Relaxed structures from a DFT study of interstitial H in amorphous In-Ga-Zn oxide (In:Ga:Zn = 4:2:3)

They can include metastable forms and reference structures, such as a clean host or a free molecule. Learned potentials proposed many of the starting structures, and made any amorphous part.

A periodic cell (Ga16HIn32O96Zn24, charge +1), relaxed in r2SCAN:
169
Lattice="12.8314 0 0 0 12.8314 0 0 0 12.8314" pbc="T T T"
Zn 7.297 9.451 0.147
Zn 0.655 1.533 0.209
O 4.825 2.716 0.161
O 0.763 12.353 0.229
In 6.748 1.727 0.312
H 9.227 7.971 0.265
O 5.486 10.285 0.314
O 12.379 4.532 0.352
O 2.196 9.436 0.379
O 9.573 12.533 0.459
Zn 4.048 8.99 0.598
O 8.631 2.666 0.696
O 6.223 5.796 0.909
Zn 8.193 5.975 0.927
O 8.46 7.934 0.89
O 1.96 6.52 1.026
O 2.025 2.346 1.092
In 1.752 4.395 1.095
In 3.731 1.054 1.221
O 5.834 0.369 1.531
In 10.332 1.595 1.548
Zn 5.257 4.144 1.499
O 11.824 7.176 1.472
Zn 11.484 9.178 1.631
In 1.653 10.988 1.626
O 7.722 10.47 1.835
O 9.148 4.982 2.233
O 4.632 7.933 2.236
O 3.55 11.736 2.182
In 11.365 5.027 2.266
Zn 3.467 6.423 2.342
In 5.729 11.191 2.292
In 9.364 11.635 2.383
O 11.252 12.686 2.394
O 6.521 3.03 2.464
O 3.608 4.512 2.476
O 0.412 9.469 2.61
In 0.785 7.362 2.723
Ga 8.309 3.298 2.76
Zn 6.2 7.01 2.78
Zn 8.422 8.821 2.754
O 11.168 3.026 2.855
O 0.603 5.165 2.986
O 10.161 9.692 2.995
O 3.926 1.483 3.33
O 8.885 1.528 3.29
Zn 5.912 1.373 3.494
O 1.147 11.969 3.471
O 7.887 7.169 3.603
O 6.027 9.613 3.786
Ga 12.321 12.664 3.833
Zn 3.527 3.232 4.023
O 10.879 6.222 3.972
O 2.598 7.287 3.971
Ga 9.094 5.852 4.119
O 5.58 12.309 4.187
In 3.372 12.39 4.235
In 4.289 8.577 4.287
O 1.675 2.802 4.422
O 8.643 11.733 4.366
O 8.778 4.032 4.488
Ga 0.739 4.339 4.608
In 0.64 10.104 4.654
O 2.933 10.191 4.806
In 10.571 2.674 4.873
O 5.512 6.908 4.929
O 0.16 7.915 4.871
Zn 10.012 10.17 4.986
O 11.671 11.303 4.999
Ga 8.273 0.632 5.111
O 12.318 1.167 5.111
O 6.916 1.998 5.237
In 6.772 10.856 5.331
O 12.009 4.032 5.535
Ga 1.213 1.596 5.721
O 2.156 0.059 5.873
O 4.274 3.515 5.877
Zn 5.095 5.269 5.857
In 11.289 7.031 5.851
O 9.148 6.57 6.005
In 1.774 7.198 6.006
O 8.233 9.368 6.028
O 9.796 1.111 6.056
Zn 7.76 3.593 6.097
O 1.621 5.159 6.054
In 7.194 7.446 6.212
Zn 11.235 12.662 6.448
O 11.026 9.015 6.572
O 5.157 10.372 6.575
O 7.364 12.534 6.56
Zn 5.597 1.983 6.666
O 6.865 5.2 6.721
O 3.475 8.137 6.738
Ga 3.306 10.012 6.652
O 1.037 10.238 6.734
O 9.511 3.563 7.062
O 4.424 0.677 7.37
O 1.289 2.502 7.355
In 2.86 4.046 7.483
In 12.498 3.989 7.548
Zn 9.436 5.436 7.592
Zn 9.42 9.454 7.638
Zn 1.64 12.053 7.597
O 11.425 5.868 7.681
Ga 12.559 9.33 7.662
O 4.36 5.532 7.809
O 0.614 7.725 7.77
O 10.074 11.514 7.823
O 12.557 12.703 7.941
Ga 8.383 12.213 8.045
O 6.157 7.795 8.177
O 3.168 10.929 8.231
In 5.261 11.664 8.232
Ga 4.345 7.334 8.255
O 6.431 2.721 8.418
In 9.624 2.444 8.728
O 11.739 2.49 8.803
O 1.247 4.821 8.838
In 6.308 4.803 8.782
O 7.224 11.001 8.752
Ga 3.745 1.307 8.961
O 8.385 0.846 9.183
O 8.358 5.251 9.167
Ga 11.503 11.714 9.224
O 2.093 0.508 9.278
Ga 0.311 1.295 9.253
In 0.033 6.494 9.288
O 9.022 8.527 9.274
O 11.829 9.867 9.267
O 3.576 3.081 9.43
O 3.248 7.684 9.668
O 5.168 0.443 9.85
In 6.932 9.18 9.776
Zn 3.22 9.617 9.818
Ga 6.755 1.506 9.907
O 5.069 10.304 10.14
Zn 1.908 3.758 10.353
In 8.887 6.664 10.533
O 12.587 12.711 10.494
O 11.664 5.343 10.57
O 1.643 10.342 10.554
O 5.459 5.2 10.685
O 10.262 11.663 10.675
O 9.866 2.833 10.752
O 0.72 2.369 10.874
In 10.213 9.547 10.862
In 1.81 12.262 11.145
O 6.985 2.83 11.219
O 0.639 7.443 11.188
O 7.081 7.59 11.226
In 11.763 3.366 11.373
Zn 4.462 3.704 11.369
O 8.17 10.123 11.432
O 6.961 0.207 11.63
In 2.604 6.804 11.632
In 5.253 11.791 11.628
Zn 8.562 12.037 11.632
O 10.297 7.675 11.709
Ga 8.582 3.534 11.808
O 2.667 4.696 11.861
Zn 0.694 9.38 11.896
Ga 5.831 6.475 11.967
O 8.882 5.271 12.118
O 3.521 12.795 12.208
In 11.928 6.496 12.331
O 4.372 7.485 12.287
In 11.525 12.221 12.39
O 11.735 10.013 12.626
O 11.621 1.62 12.737

A periodic cell (Ga16HIn32O96Zn24, charge +1), relaxed in HSE06:
169
Lattice="12.8314 0 0 0 12.8314 0 0 0 12.8314" pbc="T T T"
O 4.839 2.723 0.142
Zn 7.292 9.461 0.142
H 9.23 7.965 0.236
In 6.748 1.726 0.282
O 5.478 10.301 0.316
O 0.746 12.323 0.272
O 12.38 4.534 0.386
O 2.199 9.427 0.404
Zn 0.586 1.441 0.543
O 9.592 12.509 0.464
Zn 4.058 8.981 0.594
O 8.623 2.649 0.67
O 6.231 5.803 0.903
Zn 8.203 5.961 0.929
O 8.471 7.928 0.858
O 1.938 6.51 1.028
O 2.035 2.357 1.112
In 1.755 4.402 1.087
In 3.755 1.069 1.219
O 5.838 0.383 1.519
Zn 5.265 4.15 1.485
O 11.826 7.165 1.467
In 10.282 1.575 1.561
Zn 11.505 9.171 1.624
In 1.671 10.962 1.649
O 7.719 10.463 1.835
O 9.159 4.959 2.231
O 4.633 7.924 2.244
O 3.549 11.743 2.191
In 11.364 5.013 2.285
Zn 3.441 6.434 2.338
In 5.734 11.204 2.288
In 9.365 11.615 2.379
O 11.229 12.7 2.429
O 6.521 3.056 2.471
O 3.609 4.522 2.454
O 0.422 9.446 2.626
In 0.772 7.347 2.735
Zn 8.457 8.8 2.717
Ga 8.302 3.3 2.777
Zn 6.199 7.005 2.786
O 11.149 3.008 2.85
O 0.593 5.165 2.993
O 10.171 9.694 2.982
O 3.934 1.482 3.32
O 8.839 1.52 3.257
Zn 5.924 1.384 3.483
O 1.131 11.945 3.47
O 7.906 7.151 3.552
O 5.995 9.642 3.784
Ga 12.312 12.642 3.852
Zn 3.526 3.235 4.003
O 10.877 6.205 3.986
O 2.587 7.307 3.971
Ga 9.092 5.848 4.129
O 5.586 12.316 4.174
In 3.392 12.388 4.228
In 4.286 8.578 4.271
O 8.639 11.728 4.345
O 1.676 2.809 4.399
O 8.796 4.026 4.495
Ga 0.756 4.347 4.613
In 0.643 10.093 4.657
O 2.941 10.186 4.809
In 10.6 2.678 4.866
O 5.531 6.939 4.944
O 0.15 7.903 4.885
Zn 10.006 10.177 4.979
O 11.674 11.289 5.013
Ga 8.279 0.63 5.093
O 12.345 1.155 5.112
O 6.918 1.992 5.241
In 6.766 10.86 5.325
O 12.031 4.018 5.537
Ga 1.237 1.601 5.7
O 2.182 0.066 5.853
O 4.274 3.535 5.863
Zn 5.106 5.289 5.87
In 11.279 7.021 5.858
O 9.817 1.116 5.994
O 1.657 5.181 6.024
O 9.135 6.574 6.003
In 1.766 7.213 6.012
O 8.215 9.366 6.031
Zn 7.766 3.585 6.103
In 7.189 7.453 6.247
O 7.396 12.523 6.537
Zn 11.246 12.676 6.459
O 11.015 8.997 6.573
Ga 3.332 10.007 6.643
O 5.166 10.4 6.582
Zn 5.577 1.994 6.657
O 6.867 5.206 6.729
O 1.026 10.222 6.723
O 3.463 8.136 6.751
O 9.477 3.551 7.1
O 1.328 2.526 7.314
O 4.431 0.676 7.391
In 12.514 3.974 7.543
In 2.869 4.061 7.462
Zn 9.433 5.428 7.594
Zn 9.416 9.461 7.634
Zn 1.645 12.047 7.579
O 11.428 5.847 7.673
Ga 12.549 9.321 7.651
O 4.365 5.54 7.821
O 0.597 7.717 7.777
O 10.068 11.528 7.832
Ga 8.377 12.222 8.042
O 12.569 12.669 7.953
O 6.145 7.824 8.178
O 3.164 10.92 8.215
In 5.243 11.67 8.246
Ga 4.342 7.34 8.264
O 6.399 2.735 8.413
O 11.73 2.417 8.668
In 9.653 2.439 8.753
O 1.251 4.839 8.791
In 6.312 4.802 8.783
O 7.206 11.033 8.759
Ga 3.733 1.313 8.966
O 8.377 0.87 9.161
O 8.337 5.304 9.165
Ga 11.505 11.699 9.228
O 2.086 0.512 9.286
Ga 0.293 1.283 9.251
In 0.028 6.48 9.285
O 9.001 8.549 9.277
O 11.823 9.86 9.256
O 3.566 3.087 9.421
O 3.264 7.702 9.685
In 6.925 9.209 9.772
Zn 3.208 9.639 9.821
O 5.16 0.464 9.862
Ga 6.745 1.518 9.878
O 5.066 10.331 10.146
Zn 1.887 3.77 10.314
In 8.838 6.692 10.546
O 12.575 12.709 10.509
O 11.752 5.311 10.604
O 1.672 10.397 10.604
O 5.476 5.19 10.689
O 10.266 11.647 10.677
O 0.678 2.399 10.78
O 9.933 2.859 10.76
In 10.21 9.539 10.854
O 7.027 2.808 11.198
O 0.645 7.447 11.186
O 7.044 7.613 11.219
In 1.791 12.319 11.174
Zn 4.431 3.712 11.348
O 8.177 10.114 11.428
In 11.809 3.353 11.46
O 6.952 0.187 11.639
In 2.594 6.8 11.626
In 5.236 11.805 11.633
Zn 8.558 12.023 11.643
O 10.31 7.659 11.667
Ga 8.609 3.526 11.794
O 2.64 4.699 11.842
Zn 0.712 9.389 11.899
Ga 5.824 6.47 11.967
O 8.852 5.271 12.097
O 3.512 12.808 12.225
In 11.941 6.5 12.33
O 4.351 7.448 12.309
In 11.523 12.206 12.379
O 11.734 10.01 12.618
O 11.638 1.604 12.805

A periodic cell (Ga16HIn32O96Zn24, net moment 1 μB), relaxed in r2SCAN:
169
Lattice="12.8314 0 0 0 12.8314 0 0 0 12.8314" pbc="T T T"
O 11.687 1.501 0.048
O 4.793 2.724 0.093
Zn 7.413 9.458 0.118
In 6.761 1.854 0.312
O 0.751 12.24 0.271
O 5.452 10.244 0.376
O 9.613 12.507 0.436
O 12.384 4.399 0.486
O 2.207 9.298 0.516
Zn 4.085 8.924 0.621
Zn 0.604 1.317 0.7
O 8.695 2.761 0.697
O 6.341 5.622 0.735
Zn 8.388 6.154 0.801
O 1.954 6.464 1.045
In 1.746 4.349 1.11
In 3.777 1.027 1.175
O 2.039 2.292 1.162
O 7.814 7.933 1.208
Zn 5.22 4.155 1.437
O 11.759 7.1 1.385
O 5.859 0.424 1.502
In 10.268 1.553 1.592
Zn 11.342 9.059 1.667
O 7.708 10.633 1.746
In 1.673 10.904 1.667
O 9.117 5.079 2.215
O 4.673 7.839 2.247
O 3.54 11.748 2.182
In 11.332 5.013 2.32
Zn 6.383 7.012 2.279
In 5.74 11.243 2.257
O 6.522 3.059 2.387
Zn 3.451 6.382 2.404
In 9.38 11.6 2.39
O 11.244 12.673 2.436
O 3.6 4.472 2.475
O 0.3 9.426 2.596
Ga 8.31 3.351 2.715
In 0.778 7.344 2.687
O 11.072 3.01 2.913
Zn 8.066 8.947 2.942
O 0.575 5.168 3.016
O 10.004 9.596 3.004
O 8.745 1.493 3.197
O 3.943 1.473 3.315
Zn 5.93 1.391 3.446
O 1.12 11.922 3.473
O 6.167 9.613 3.746
O 7.673 7.1 3.803
O 2.58 7.345 3.945
Ga 12.306 12.637 3.884
Zn 3.542 3.202 4.045
O 10.835 6.237 3.998
Ga 9.035 5.897 4.115
In 4.38 8.555 4.228
O 5.579 12.297 4.165
In 3.382 12.387 4.228
O 1.671 2.786 4.416
O 8.638 11.72 4.363
O 8.779 4.04 4.455
Ga 0.779 4.349 4.631
In 0.614 10.051 4.626
O 2.972 10.152 4.756
O 0.129 7.876 4.872
Ga 8.27 0.651 5.025
In 10.585 2.747 4.968
Zn 9.984 10.117 4.982
O 11.644 11.268 5.009
O 12.331 1.165 5.131
O 6.88 2.005 5.191
O 5.335 7.011 5.242
In 6.771 10.899 5.356
O 12.053 4.092 5.591
Ga 1.221 1.595 5.735
O 2.155 0.047 5.851
O 4.288 3.493 5.894
Zn 5.069 5.264 5.905
In 11.279 6.997 5.909
O 9.802 1.093 5.952
Zn 7.715 3.58 6.034
O 1.762 5.163 5.978
O 9.143 6.583 6.042
In 1.772 7.199 5.997
O 8.219 9.391 6.028
In 7.174 7.459 6.138
O 5.141 10.382 6.548
O 7.365 12.614 6.526
Zn 11.212 12.665 6.453
O 10.962 9.011 6.583
Ga 3.304 9.986 6.611
Zn 5.615 1.941 6.678
O 6.877 5.17 6.73
O 1.022 10.207 6.679
O 3.368 8.149 6.866
O 9.468 3.505 7.025
O 4.395 0.678 7.381
O 1.291 2.488 7.373
In 2.872 4.043 7.502
Zn 9.345 5.379 7.542
In 12.508 4.007 7.626
Ga 12.529 9.329 7.605
Zn 1.627 12.027 7.566
O 0.477 7.674 7.721
Zn 9.36 9.518 7.658
O 11.327 5.819 7.774
O 10.045 11.566 7.845
O 4.375 5.511 7.86
O 12.561 12.662 7.926
Ga 8.342 12.278 8.032
O 6.164 7.789 8.193
O 3.116 10.899 8.187
In 5.196 11.665 8.237
Ga 4.353 7.322 8.263
O 6.42 2.689 8.444
O 7.19 11.004 8.634
O 11.702 2.405 8.687
O 1.28 4.936 8.722
In 9.611 2.518 8.792
In 6.298 4.764 8.782
Ga 3.74 1.303 8.994
O 8.41 0.871 9.217
Ga 0.321 1.274 9.188
O 8.383 5.134 9.2
O 11.875 9.897 9.223
Ga 11.46 11.719 9.224
O 2.098 0.443 9.255
O 3.519 3.072 9.447
In 12.713 6.567 9.353
O 8.96 8.682 9.354
O 3.295 7.693 9.708
In 6.837 9.203 9.73
Zn 3.147 9.624 9.79
O 5.187 0.447 9.857
Ga 6.772 1.539 9.975
O 4.983 10.322 10.062
Zn 1.716 3.885 10.307
In 8.925 6.707 10.391
O 12.516 12.694 10.499
O 5.393 5.193 10.633
O 12.251 4.996 10.668
O 1.658 10.365 10.676
O 10.212 11.493 10.711
O 0.777 2.287 10.753
O 9.958 2.836 10.818
O 10.909 7.349 10.782
In 10.456 9.392 10.844
O 7.09 2.965 11.217
O 0.738 7.416 11.233
O 7.148 7.55 11.162
In 1.815 12.322 11.168
Zn 4.35 3.689 11.294
O 7.449 10.505 11.381
In 11.877 3.143 11.528
O 6.992 0.37 11.634
In 2.68 6.75 11.596
In 5.399 11.716 11.621
Zn 8.563 12.098 11.618
Ga 8.686 3.654 11.82
O 2.612 4.651 11.854
Ga 5.889 6.426 11.902
Zn 0.78 9.292 11.977
O 9.184 5.397 12.074
O 3.586 12.718 12.2
In 12.049 6.314 12.303
O 4.433 7.406 12.329
H 9.074 9.17 12.331
In 11.527 12.125 12.381
O 11.75 9.88 12.629

A periodic cell (Ga16HIn32O96Zn24, net moment 1 μB), relaxed in HSE06:
169
Lattice="12.8314 0 0 0 12.8314 0 0 0 12.8314" pbc="T T T"
O 11.676 1.506 0.06
O 4.81 2.721 0.099
Zn 7.205 9.417 0.229
In 6.758 1.817 0.304
O 5.412 10.336 0.322
O 0.718 12.239 0.302
O 12.389 4.399 0.497
O 9.631 12.498 0.456
Zn 4.097 8.932 0.614
O 2.229 9.316 0.588
O 8.679 2.721 0.683
O 6.327 5.631 0.743
Zn 0.575 1.308 0.769
Zn 8.383 6.112 0.829
O 1.934 6.462 1.033
In 1.749 4.357 1.117
In 3.76 1.08 1.214
O 2.016 2.308 1.184
O 7.864 7.919 1.201
Zn 5.235 4.143 1.449
O 11.777 7.088 1.398
O 5.829 0.438 1.504
In 10.263 1.55 1.601
Zn 11.35 9.037 1.701
O 7.682 10.654 1.748
In 1.674 10.928 1.692
O 9.123 5.039 2.233
O 4.695 7.85 2.235
O 3.537 11.771 2.198
In 11.34 5.003 2.325
Zn 6.407 7.008 2.283
In 5.73 11.275 2.265
O 6.529 3.055 2.412
Zn 3.444 6.405 2.375
In 9.361 11.598 2.407
O 3.606 4.49 2.469
O 11.216 12.672 2.464
O 0.306 9.418 2.61
Ga 8.31 3.329 2.739
In 0.779 7.339 2.693
O 11.084 3 2.904
Zn 8.082 8.933 2.932
O 0.575 5.17 3.023
O 9.992 9.609 3.011
O 8.755 1.488 3.209
O 3.95 1.479 3.339
Zn 5.936 1.401 3.469
O 1.107 11.907 3.491
O 6.169 9.621 3.74
O 7.692 7.08 3.818
O 2.577 7.36 3.93
Ga 12.289 12.606 3.896
Zn 3.524 3.216 4.039
O 10.84 6.218 4.004
Ga 9.047 5.869 4.129
In 4.387 8.552 4.206
O 5.586 12.294 4.175
In 3.403 12.388 4.239
O 1.663 2.782 4.418
O 8.626 11.719 4.375
O 8.801 4.016 4.474
Ga 0.772 4.341 4.63
In 0.631 10.043 4.62
O 3.015 10.154 4.756
In 10.595 2.719 4.939
O 0.126 7.879 4.894
Zn 9.975 10.112 5.002
O 11.643 11.243 5.03
Ga 8.268 0.634 5.067
O 12.335 1.139 5.13
O 6.891 1.979 5.228
O 5.334 7.023 5.235
In 6.772 10.881 5.357
O 12.051 4.051 5.585
Ga 1.221 1.583 5.725
O 2.184 0.056 5.849
O 4.276 3.492 5.899
Zn 5.065 5.269 5.909
In 11.274 6.985 5.905
O 9.809 1.101 5.961
O 1.766 5.159 5.963
O 9.153 6.562 6.05
In 1.775 7.186 5.978
Zn 7.741 3.568 6.059
In 7.189 7.431 6.098
O 8.219 9.376 6.069
Zn 11.216 12.663 6.459
O 10.962 8.979 6.626
Ga 3.333 9.976 6.606
O 5.167 10.388 6.58
O 7.384 12.561 6.558
Zn 5.583 1.981 6.688
O 6.864 5.162 6.712
O 1.052 10.202 6.654
O 3.356 8.142 6.855
O 9.452 3.501 7.086
O 4.413 0.674 7.412
O 1.291 2.472 7.365
In 2.864 4.035 7.491
In 12.505 3.985 7.605
Zn 9.376 5.378 7.578
Ga 12.572 9.301 7.559
Zn 1.643 12.02 7.556
O 0.523 7.661 7.737
Zn 9.363 9.489 7.705
O 11.363 5.81 7.763
O 4.366 5.499 7.865
O 10.046 11.561 7.877
O 12.571 12.662 7.926
Ga 8.333 12.231 8.073
Ga 4.324 7.305 8.237
O 6.135 7.777 8.164
O 3.139 10.885 8.186
In 5.199 11.68 8.244
O 6.413 2.704 8.453
O 11.705 2.389 8.656
O 1.279 4.905 8.695
O 7.165 10.995 8.727
In 9.637 2.451 8.791
In 6.307 4.782 8.769
Ga 3.714 1.309 8.998
O 8.399 0.845 9.238
Ga 0.328 1.283 9.159
O 8.335 5.273 9.188
O 12.004 9.944 9.177
Ga 11.467 11.736 9.218
O 2.089 0.433 9.255
In 12.762 6.518 9.335
O 3.501 3.072 9.439
O 8.992 8.784 9.492
O 3.332 7.714 9.713
In 6.703 9.145 9.673
Zn 3.143 9.643 9.797
O 5.159 0.476 9.885
Ga 6.759 1.532 9.953
O 4.998 10.364 10.132
Zn 1.705 3.878 10.31
In 8.896 6.757 10.447
O 12.488 12.709 10.506
O 5.43 5.172 10.643
O 0.757 2.278 10.735
O 12.339 4.995 10.701
O 10.247 11.409 10.731
O 9.979 2.88 10.792
O 10.898 7.306 10.848
In 10.78 9.343 10.772
O 1.711 10.403 10.755
H 8.47 9.871 10.886
O 7.105 2.881 11.227
O 0.763 7.436 11.219
O 7.093 7.596 11.154
In 1.747 12.372 11.182
Zn 4.347 3.687 11.292
O 7.796 10.286 11.443
In 11.886 3.146 11.546
In 2.698 6.736 11.568
In 5.23 11.836 11.633
O 6.957 0.259 11.652
Zn 8.589 12.108 11.664
Ga 8.681 3.623 11.817
O 2.619 4.657 11.846
Ga 5.884 6.418 11.909
Zn 0.858 9.29 12.037
O 9.088 5.38 12.056
O 3.486 12.82 12.227
In 12.135 6.316 12.327
O 4.427 7.407 12.324
In 11.524 12.116 12.394
O 11.762 9.855 12.633

A periodic cell (Ga16HIn32O96Zn24, charge -1), relaxed in r2SCAN:
169
Lattice="12.8314 0 0 0 12.8314 0 0 0 12.8314" pbc="T T T"
O 11.684 1.491 0.062
O 4.793 2.728 0.082
Zn 7.296 9.448 0.147
In 6.765 1.867 0.302
O 0.771 12.264 0.283
O 5.354 10.29 0.411
O 9.612 12.502 0.443
O 12.369 4.402 0.49
Zn 4.066 8.906 0.646
O 2.19 9.277 0.578
Zn 0.605 1.325 0.714
O 8.702 2.779 0.694
O 6.353 5.6 0.717
Zn 8.414 6.203 0.782
In 1.741 4.358 1.108
O 1.964 6.463 1.05
In 3.779 1.033 1.171
O 2.04 2.306 1.166
O 7.767 7.934 1.214
Zn 5.215 4.157 1.424
O 11.763 7.102 1.358
O 5.868 0.45 1.517
In 10.256 1.549 1.597
Zn 11.334 9.07 1.634
O 7.682 10.641 1.747
In 1.654 10.913 1.68
O 9.111 5.103 2.21
O 3.51 11.791 2.189
In 11.325 5.03 2.312
Zn 6.386 6.983 2.278
O 4.678 7.819 2.259
In 5.72 11.264 2.262
O 6.524 3.078 2.387
Zn 3.448 6.374 2.419
In 9.37 11.585 2.38
O 11.229 12.676 2.449
O 3.603 4.469 2.479
O 0.277 9.433 2.613
Ga 8.311 3.376 2.705
In 0.781 7.362 2.666
O 11.067 3.021 2.905
Zn 8.044 8.944 2.927
O 0.57 5.179 3.008
O 9.993 9.589 2.993
O 8.741 1.516 3.199
O 3.947 1.487 3.318
Zn 5.932 1.408 3.443
O 1.1 11.922 3.49
O 6.152 9.625 3.749
O 7.664 7.101 3.826
O 2.575 7.356 3.942
Ga 12.287 12.635 3.897
O 10.833 6.246 3.998
Zn 3.546 3.21 4.053
Ga 9.033 5.911 4.12
In 4.379 8.555 4.231
O 5.569 12.309 4.172
In 3.375 12.402 4.234
O 1.668 2.783 4.396
O 8.628 11.733 4.351
O 8.781 4.052 4.452
Ga 0.787 4.354 4.617
In 0.594 10.047 4.635
O 2.961 10.156 4.751
O 0.127 7.869 4.868
Ga 8.271 0.661 5.019
In 10.585 2.754 4.959
Zn 9.969 10.11 4.975
O 11.621 11.269 5.02
O 12.326 1.168 5.138
O 6.88 2.015 5.192
O 5.328 7.014 5.255
In 6.768 10.909 5.355
O 12.063 4.091 5.579
Ga 1.22 1.602 5.725
O 2.151 0.054 5.855
O 9.804 1.099 5.945
O 4.297 3.492 5.898
O 1.795 5.16 5.947
Zn 5.075 5.265 5.914
In 11.285 6.995 5.914
Zn 7.719 3.587 6.033
In 1.77 7.195 5.993
O 8.223 9.402 6.011
O 9.148 6.589 6.052
In 7.176 7.467 6.143
O 5.133 10.392 6.537
O 7.371 12.625 6.518
Zn 11.202 12.664 6.471
O 10.96 9.009 6.581
Ga 3.297 9.991 6.602
Zn 5.626 1.94 6.689
O 6.884 5.173 6.739
O 1.003 10.211 6.682
O 3.362 8.155 6.862
O 9.471 3.51 7.024
O 4.396 0.678 7.38
O 1.3 2.497 7.355
In 2.882 4.043 7.509
In 12.52 3.996 7.614
Zn 9.344 5.385 7.554
Ga 12.518 9.328 7.618
Zn 1.612 12.029 7.568
O 0.467 7.67 7.701
Zn 9.358 9.512 7.658
O 11.333 5.792 7.759
O 10.041 11.565 7.849
O 4.385 5.515 7.861
O 12.549 12.65 7.945
Ga 8.34 12.279 8.031
O 6.167 7.809 8.18
O 3.102 10.902 8.175
In 5.19 11.66 8.239
Ga 4.364 7.33 8.252
O 6.426 2.695 8.451
O 7.187 11.002 8.609
O 11.71 2.399 8.685
O 1.292 4.955 8.679
In 9.62 2.523 8.791
In 6.308 4.77 8.797
Ga 3.741 1.302 8.997
O 8.417 0.881 9.204
Ga 0.312 1.253 9.213
O 8.39 5.146 9.218
O 11.868 9.875 9.244
O 2.097 0.439 9.253
In 12.697 6.573 9.342
O 8.949 8.675 9.33
Ga 11.444 11.69 9.251
O 3.505 3.068 9.443
O 3.3 7.69 9.697
In 6.852 9.221 9.751
Zn 3.147 9.621 9.782
O 5.198 0.452 9.852
Ga 6.786 1.542 9.985
O 4.97 10.323 10.034
Zn 1.628 3.94 10.319
In 8.947 6.744 10.394
O 12.521 12.679 10.51
O 5.365 5.184 10.631
O 11.005 7.266 10.622
O 12.416 4.942 10.684
O 1.692 10.37 10.708
O 10.213 11.47 10.731
O 0.785 2.271 10.765
O 9.972 2.872 10.812
In 10.439 9.341 10.924
O 7.132 7.518 11.132
O 7.11 2.99 11.212
O 0.761 7.423 11.244
In 1.831 12.333 11.181
Zn 4.312 3.675 11.275
O 7.37 10.503 11.413
In 11.882 3.126 11.549
O 7.013 0.39 11.632
In 2.694 6.745 11.58
In 5.422 11.701 11.609
Zn 8.545 12.028 11.648
Ga 8.698 3.685 11.821
O 2.604 4.649 11.853
Ga 5.885 6.412 11.898
Zn 0.804 9.293 11.997
O 9.241 5.422 12.078
O 3.609 12.747 12.184
In 12.05 6.308 12.271
O 4.436 7.407 12.333
H 9.364 8.766 12.25
In 11.536 12.109 12.389
O 11.836 9.922 12.668
